Relaxed crystal structures

K2FeF5 (C2/m), relaxed in r2SCAN:
{"group": "C2/m", "cell": {"a": 13.034, "b": 5.71, "c": 7.246, "beta": 118.36}, "sites": [["K", "4i", 0.0286, 0, 0.7556], ["K", "4i", 0.3327, 0, 0.7291], ["Fe", "4i", 0.3132, 0, 0.2229], ["F", "4e", 0.25, 0.25, 0], ["F", "4i", 0.1577, 0, 0.1937], ["F", "4i", 0.4436, 0, 0.1706], ["F", "8j", 0.1355, 0.2581, 0.5745]]}

CsFeF4 (P-62m), relaxed in r2SCAN:
{"group": "P-62m", "cell": {"a": 9.607, "c": 3.947}, "sites": [["Cs", "3g", 0.5765, 0, 0.5], ["Fe", "3f", 0.23, 0, 0], ["F", "3f", 0.8349, 0, 0], ["F", "3g", 0.2231, 0, 0.5], ["F", "6j", 0.4439, 0.1653, 0]]}

CsFeF4 (I41/a), relaxed in r2SCAN:
{"group": "I4_1/a", "origin": 2, "cell": {"a": 6.143, "c": 13.021}, "sites": [["Cs", "4b", 0, 0.25, 0.625], ["Fe", "4a", 0, 0.25, 0.125], ["F", "16f", 0.1375, 0.0466, 0.2035]]}

Cs2FeF6 (I4/mmm), relaxed in r2SCAN:
{"group": "I4/mmm", "cell": {"a": 6.48, "c": 8.546}, "sites": [["Cs", "4d", 0, 0.5, 0.25], ["Fe", "2a", 0, 0, 0], ["F", "4e", 0, 0, 0.2059], ["F", "8h", 0.205, 0.205, 0]]}

CoFeF7 (Imma), relaxed in r2SCAN:
{"group": "Imma", "cell": {"a": 7.275, "b": 10.745, "c": 6.244}, "sites": [["Fe", "4c", 0.25, 0.25, 0.25], ["Co", "4b", 0, 0, 0.5], ["F", "4e", 0, 0.25, 0.1473], ["F", "8h", 0, 0.0337, 0.7631], ["F", "16j", 0.1864, 0.124, 0.4542]]}

CoFeF7 (P-1), relaxed in r2SCAN:
{"group": "P-1", "cell": {"a": 5.053, "b": 5.253, "c": 8.725, "alpha": 88.06, "beta": 107.45, "gamma": 90.3}, "sites": [["Fe", "2i", 0.3599, 0.2613, 0.2115], ["Co", "2i", 0.858, 0.762, 0.2311], ["F", "2i", 0.1959, 0.9536, 0.2524], ["F", "2i", 0.5164, 0.5652, 0.1587], ["F", "2i", 0.0668, 0.4495, 0.2473], ["F", "2i", 0.6391, 0.071, 0.1608], ["F", "2i", 0.1553, 0.2464, 0.0029], ["F", "2i", 0.5537, 0.2746, 0.4062], ["F", "2i", 0.8623, 0.7707, 0.428]]}

NiFeF7 (P-1), relaxed in r2SCAN:
{"group": "P-1", "cell": {"a": 4.971, "b": 5.167, "c": 8.597, "alpha": 87.27, "beta": 106.85, "gamma": 89.84}, "sites": [["Fe", "2i", 0.3592, 0.268, 0.2175], ["Ni", "2i", 0.8473, 0.7683, 0.2094], ["F", "2i", 0.1968, 0.9735, 0.263], ["F", "2i", 0.4948, 0.5655, 0.1511], ["F", "2i", 0.0552, 0.4679, 0.2616], ["F", "2i", 0.6409, 0.0696, 0.1499], ["F", "2i", 0.1286, 0.2487, 0.0043], ["F", "2i", 0.5663, 0.2802, 0.4109], ["F", "2i", 0.8367, 0.7822, 0.4062]]}

CuFeF7 (P-1), relaxed in r2SCAN:
{"group": "P-1", "cell": {"a": 4.941, "b": 5.226, "c": 8.705, "alpha": 87.86, "beta": 107.56, "gamma": 90.14}, "sites": [["Fe", "2i", 0.3584, 0.2621, 0.217], ["Cu", "2i", 0.8517, 0.7631, 0.2195], ["F", "2i", 0.1902, 0.9593, 0.2617], ["F", "2i", 0.5144, 0.5647, 0.1561], ["F", "2i", 0.0732, 0.4566, 0.2584], ["F", "2i", 0.6315, 0.0695, 0.1583], ["F", "2i", 0.1385, 0.2484, 0.0105], ["F", "2i", 0.567, 0.2742, 0.4083], ["F", "2i", 0.844, 0.7697, 0.4225]]}
